Relaxed point defects in TeS12Mg13 (C2/m)

Each is one defect in a periodic cell, named by the atoms that it adds and removes. Nearby atoms may have rearranged, and its site needn't be the most stable one. Unless it was free, the lattice is the bulk crystal's, which may come from another functional.

One interstitial H atom (HMg65S60Te5, charge +1), relaxed in r2SCAN:
131
Lattice="-6.1632 9.3069 0.0002 -6.1632 -9.3069 0.0002 -5.5935 0 20.7424" pbc="T T T"
H -6.168 -7.478 0.01
Te -6.167 -5.528 0.006
Te -6.167 -1.926 0.007
Te -6.167 1.86 0.007
Te -6.166 5.655 0.008
Te -6.164 9.227 0.005
Mg -4.269 -3.699 1.127
Mg -10.426 -1.896 1.141
Mg -4.331 -0.014 1.059
Mg -10.348 1.862 1.053
Mg -4.33 3.729 1.06
S -2.756 1.855 1.692
S -8.936 -3.749 1.778
S -2.773 -1.845 1.775
S -8.925 -0.02 1.769
S -8.924 3.738 1.77
Mg -7.263 -1.874 2.646
Mg -7.256 1.857 2.648
Mg -7.266 5.587 2.646
Mg -7.292 -5.586 2.661
Mg -1.131 -0.009 2.664
S -11.746 1.855 3.303
S -5.586 -3.732 3.373
S -11.75 -1.862 3.375
S -5.581 -0.002 3.363
S -5.581 3.716 3.364
Mg -10.078 -3.735 4.147
Mg -3.915 -1.861 4.145
Mg -10.077 -0.001 4.141
Mg -3.92 1.857 4.134
Mg -10.077 3.716 4.14
S -8.398 -5.602 4.918
S -8.394 -1.869 4.915
S -2.235 0.008 4.918
S -8.399 1.857 4.91
S -8.394 5.583 4.916
Mg -6.697 -7.45 5.71
Mg -6.7 -3.726 5.722
Mg -6.701 -0.005 5.717
Mg -6.701 3.72 5.717
Mg -6.7 7.44 5.723
S -11.192 -3.727 6.483
S -5.029 -1.865 6.482
S -11.196 0.002 6.475
S -5.034 1.857 6.48
S -11.196 3.713 6.474
Mg -9.521 -5.592 7.275
Mg -9.516 -1.866 7.27
Mg -3.358 0 7.276
Mg -9.516 1.858 7.271
Mg -9.517 5.581 7.27
S -7.838 -7.45 8.035
S -7.837 -3.729 8.034
S -7.84 -0.004 8.034
S -7.839 3.72 8.034
S -7.838 7.444 8.035
Mg -6.158 -5.59 8.822
Mg -6.157 -1.865 8.824
Mg -12.321 -0.001 8.823
Mg -6.158 1.858 8.822
Mg -6.157 5.581 8.824
S -10.643 -5.587 9.6
S -10.641 -1.864 9.598
S -4.479 -0.003 9.601
S -10.641 1.858 9.599
S -10.641 5.58 9.598
Mg -8.963 -7.448 10.377
Mg -8.963 -3.727 10.378
Mg -8.963 -0.003 10.378
Mg -8.963 3.72 10.378
Mg -8.963 7.443 10.378
S -7.283 -5.587 11.155
S -7.285 -1.863 11.158
S -13.447 -0.003 11.155
S -7.284 1.858 11.156
S -7.284 5.581 11.158
Mg -11.768 -5.589 11.933
Mg -11.768 -1.863 11.933
Mg -5.605 -0.001 11.933
Mg -11.767 1.859 11.934
Mg -11.769 5.581 11.932
S -10.087 -7.449 12.719
S -10.089 -3.728 12.722
S -10.086 -0.003 12.721
S -10.086 3.721 12.721
S -10.089 7.445 12.721
Mg -8.405 -5.59 13.481
Mg -8.41 -1.865 13.486
Mg -14.568 0.001 13.48
Mg -8.41 1.859 13.485
Mg -8.41 5.582 13.486
S -6.735 -3.726 14.273
S -12.898 -1.864 14.273
S -6.731 0.003 14.281
S -12.892 1.859 14.275
S -6.73 3.714 14.281
Mg -11.227 -7.448 15.043
Mg -11.227 -3.725 15.035
Mg -11.225 -0.004 15.039
Mg -11.224 3.722 15.038
Mg -11.228 7.442 15.034
S -9.528 -5.601 15.839
S -9.533 -1.868 15.841
S -15.691 0.011 15.836
S -9.526 1.859 15.846
S -9.533 5.585 15.839
Mg -7.847 -3.731 16.61
Mg -14.01 -1.859 16.611
Mg -7.849 -0.002 16.616
Mg -14.006 1.858 16.619
Mg -7.849 3.72 16.615
S -12.34 -3.731 17.384
S -6.178 -1.86 17.384
S -12.344 0.001 17.392
S -12.345 3.717 17.392
S -6.179 1.856 17.451
Mg -10.634 -5.583 18.094
Mg -10.663 -1.873 18.109
Mg -16.794 -0.011 18.09
Mg -10.67 1.859 18.108
Mg -10.661 5.591 18.108
S -8.99 -3.748 18.976
S -15.151 -1.845 18.972
S -9.002 -0.019 18.988
S -9.003 3.739 18.987
S -15.17 1.856 19.068
Mg -13.661 -3.697 19.634
Mg -7.507 -1.895 19.631
Mg -13.595 -0.015 19.693
Mg -7.572 1.862 19.688
Mg -13.595 3.732 19.692

One interstitial H atom (HMg65S60Te5, charge -1), loosely relaxed in r2SCAN:
131
Lattice="-6.1632 9.3069 0.0002 -6.1632 -9.3069 0.0002 -5.5935 0 20.7424" pbc="T T T"
H -3.065 3.721 0.172
Mg -4.338 -3.72 1.025
Mg -10.499 1.856 1.026
Mg -10.54 -1.785 1.075
Mg -4.375 -0.079 1.073
Mg -4.36 3.72 1.305
S -2.805 -1.894 1.797
S -8.969 0.031 1.798
S -8.964 3.721 1.765
S -8.962 -3.605 1.947
S -2.798 1.74 1.947
Mg -7.301 -5.586 2.634
Mg -7.294 -1.834 2.647
Mg -1.131 -0.029 2.647
Mg -7.311 1.862 2.6
Mg -7.311 5.58 2.599
S -5.607 -3.729 3.388
S -11.791 -1.857 3.399
S -5.628 -0.008 3.398
S -11.77 1.865 3.388
S -5.634 3.722 3.436
Mg -3.938 -1.881 4.128
Mg -10.101 0.017 4.129
Mg -10.105 3.722 4.114
Mg -10.103 -3.685 4.195
Mg -3.939 1.82 4.194
S -8.414 -5.585 4.949
S -8.412 1.87 4.926
S -8.412 5.572 4.926
S -8.413 -1.836 4.971
S -2.25 -0.029 4.971
Mg -6.715 -7.446 5.704
Mg -6.715 -3.725 5.704
Mg -6.728 -0.001 5.716
Mg -6.737 3.722 5.729
Mg -6.728 7.444 5.716
S -11.205 -3.722 6.499
S -5.039 -1.867 6.49
S -11.203 0.003 6.491
S -5.042 1.858 6.498
S -11.201 3.721 6.489
Mg -9.512 -5.585 7.271
Mg -9.518 -1.851 7.275
Mg -3.355 -0.013 7.275
Mg -9.527 1.863 7.256
Mg -9.527 5.58 7.256
S -7.835 -7.447 8.037
S -7.835 -3.724 8.037
S -7.834 0.008 8.042
S -7.836 3.722 8.036
S -7.834 7.435 8.042
Mg -6.148 -5.585 8.813
Mg -6.148 -1.865 8.814
Mg -12.311 0.002 8.815
Mg -6.15 1.857 8.82
Mg -6.15 5.586 8.82
S -10.626 -5.585 9.589
S -10.628 -1.867 9.585
S -4.465 0.003 9.585
S -10.628 1.861 9.584
S -10.628 5.582 9.583
Mg -8.936 -7.449 10.375
Mg -8.936 -3.722 10.375
Mg -8.943 -0.005 10.365
Mg -8.947 3.722 10.365
Mg -8.943 7.448 10.365
S -7.261 -5.585 11.132
S -7.258 -1.865 11.128
S -13.421 0.002 11.128
S -7.257 1.859 11.126
S -7.258 5.585 11.126
Mg -11.722 -5.585 11.907
Mg -11.736 -1.862 11.923
Mg -5.573 -0.002 11.924
Mg -11.738 1.859 11.924
Mg -11.739 5.584 11.923
S -10.047 -7.448 12.695
S -10.048 -3.722 12.695
S -10.053 -0.018 12.662
S -10.058 3.722 12.668
S -10.053 7.461 12.662
Mg -8.37 1.839 13.45
Mg -8.369 5.604 13.45
Mg -8.358 -5.585 13.483
Mg -8.358 -1.858 13.488
Mg -14.521 -0.006 13.488
S -6.692 -3.724 14.233
S -12.843 -1.85 14.227
S -6.68 -0.013 14.227
S -12.855 1.86 14.234
S -6.68 3.721 14.171
Mg -11.149 -7.468 15.038
Mg -11.149 -3.703 15.038
Mg -11.17 -0.014 15.015
Mg -11.157 3.722 15.021
Mg -11.17 7.457 15.014
S -9.507 1.8 15.705
S -9.507 5.643 15.705
S -9.46 -5.585 15.802
S -9.45 -1.842 15.825
S -15.614 -0.022 15.825
Mg -7.655 3.722 16.452
Mg -7.81 -3.721 16.609
Mg -13.942 -1.92 16.649
Mg -7.779 0.056 16.648
Mg -13.973 1.857 16.609
S -12.225 -3.709 17.279
S -6.062 1.845 17.28
S -12.321 3.721 17.331
S -6.126 -1.871 17.355
S -12.289 0.007 17.356
Mg -10.586 1.87 18.026
Mg -10.586 5.573 18.026
Mg -10.662 -5.585 18.082
Mg -10.625 -1.873 18.128
Mg -16.789 0.009 18.129
S -8.945 3.721 18.429
S -8.936 -3.722 18.991
S -15.11 -1.896 19.002
S -8.946 0.033 19.003
S -15.101 1.859 18.991
Mg -7.386 -1.852 19.638
Mg -13.551 -0.01 19.638
Mg -13.556 3.721 19.659
Mg -14.069 -4.006 20.113
Mg -7.907 2.142 20.112
Te -11.776 -5.592 20.726
Te -11.821 -1.912 20.732
Te -5.657 0.058 20.735
Te -11.69 1.87 20.734
Te -11.689 5.569 20.733

One interstitial H atom (HMg65S60Te5, atomic moments summing to 0.7 μB), loosely relaxed in r2SCAN:
131
Lattice="-6.1632 9.3069 0.0002 -6.1632 -9.3069 0.0002 -5.5935 0 20.7424" pbc="T T T"
H -3.131 3.726 0.158
Mg -4.275 -3.726 1.051
Mg -10.5 -1.781 1.128
Mg -4.337 -0.082 1.127
Mg -10.438 1.861 1.052
Mg -4.337 3.721 1.378
S -2.771 -1.888 1.799
S -8.934 0.025 1.799
S -8.94 3.721 1.769
S -8.946 -3.614 1.948
S -2.782 1.749 1.949
Mg -7.29 1.858 2.636
Mg -7.292 5.586 2.636
Mg -7.273 -5.585 2.675
Mg -7.278 -1.842 2.681
Mg -1.114 -0.021 2.681
S -5.586 -3.731 3.376
S -11.771 -1.852 3.397
S -5.608 -0.012 3.397
S -11.748 1.867 3.377
S -5.632 3.723 3.453
Mg -10.085 3.722 4.136
Mg -10.081 -3.682 4.218
Mg -3.915 -1.883 4.151
Mg -10.078 0.019 4.151
Mg -3.918 1.818 4.218
S -8.398 1.868 4.929
S -8.398 5.576 4.93
S -8.401 -5.585 4.95
S -8.397 -1.838 4.973
S -2.234 -0.026 4.973
Mg -6.697 -7.446 5.721
Mg -6.696 -3.725 5.721
Mg -6.711 -0.003 5.736
Mg -6.711 7.446 5.736
Mg -6.724 3.722 5.756
S -11.196 -3.721 6.498
S -5.028 -1.867 6.487
S -11.191 0.003 6.487
S -5.034 1.857 6.498
S -11.19 3.721 6.484
Mg -9.502 -5.586 7.285
Mg -9.507 -1.852 7.288
Mg -3.344 -0.011 7.288
Mg -9.515 1.861 7.27
Mg -9.516 5.582 7.27
S -7.827 -7.447 8.035
S -7.827 -3.724 8.035
S -7.827 0.006 8.042
S -7.831 3.721 8.039
S -7.828 7.437 8.042
Mg -6.143 -5.585 8.82
Mg -6.142 -1.866 8.821
Mg -12.305 0.002 8.821
Mg -6.144 1.856 8.827
Mg -6.144 5.587 8.826
S -10.624 -5.585 9.589
S -10.626 -1.867 9.584
S -4.462 0.003 9.584
S -10.625 1.861 9.581
S -10.625 5.582 9.58
Mg -8.935 -7.449 10.376
Mg -8.935 -3.722 10.376
Mg -8.942 -0.006 10.366
Mg -8.946 3.722 10.368
Mg -8.942 7.449 10.366
S -7.262 -5.585 11.132
S -7.258 -1.867 11.127
S -13.421 0.002 11.127
S -7.258 1.858 11.123
S -7.258 5.585 11.123
Mg -11.726 -5.585 11.903
Mg -11.74 -1.863 11.919
Mg -5.576 -0.001 11.919
Mg -11.742 1.858 11.918
Mg -11.741 5.585 11.918
S -10.052 -7.449 12.694
S -10.052 -3.722 12.694
S -10.058 -0.02 12.659
S -10.063 3.722 12.666
S -10.057 7.463 12.66
Mg -8.377 1.84 13.436
Mg -8.376 5.604 13.436
Mg -8.366 -5.585 13.471
Mg -8.365 -1.859 13.475
Mg -14.528 -0.005 13.475
S -6.699 -3.724 14.234
S -12.851 -1.849 14.227
S -6.688 -0.015 14.227
S -12.862 1.86 14.234
S -6.689 3.721 14.168
Mg -11.166 -7.467 15.021
Mg -11.166 -3.704 15.021
Mg -11.181 -0.014 14.993
Mg -11.17 3.722 14.997
Mg -11.181 7.457 14.993
S -9.518 1.799 15.697
S -9.519 5.644 15.696
S -9.469 -5.585 15.797
S -9.457 -1.84 15.823
S -15.62 -0.023 15.824
Mg -7.671 3.722 16.436
Mg -7.826 -3.72 16.583
Mg -13.954 -1.926 16.622
Mg -7.79 0.062 16.622
Mg -13.989 1.857 16.583
S -12.239 -3.711 17.277
S -6.075 1.847 17.277
S -12.341 3.723 17.333
S -6.142 -1.869 17.363
S -12.305 0.004 17.363
Mg -10.672 -5.585 18.039
Mg -10.612 1.865 17.98
Mg -10.611 5.578 17.981
Mg -10.638 -1.877 18.085
Mg -16.801 0.012 18.085
S -8.981 3.721 18.41
S -8.959 -3.723 19.004
S -15.128 -1.899 19.004
S -8.965 0.036 19.003
S -15.123 1.86 19.003
Mg -7.427 -1.84 19.603
Mg -13.591 -0.023 19.603
Mg -13.58 3.721 19.609
Mg -14.181 -4.017 20.096
Mg -8.021 2.153 20.098
Te -11.812 -5.588 20.706
Te -11.81 -1.944 20.735
Te -5.645 0.08 20.735
Te -11.688 1.859 20.738
Te -11.686 5.58 20.739
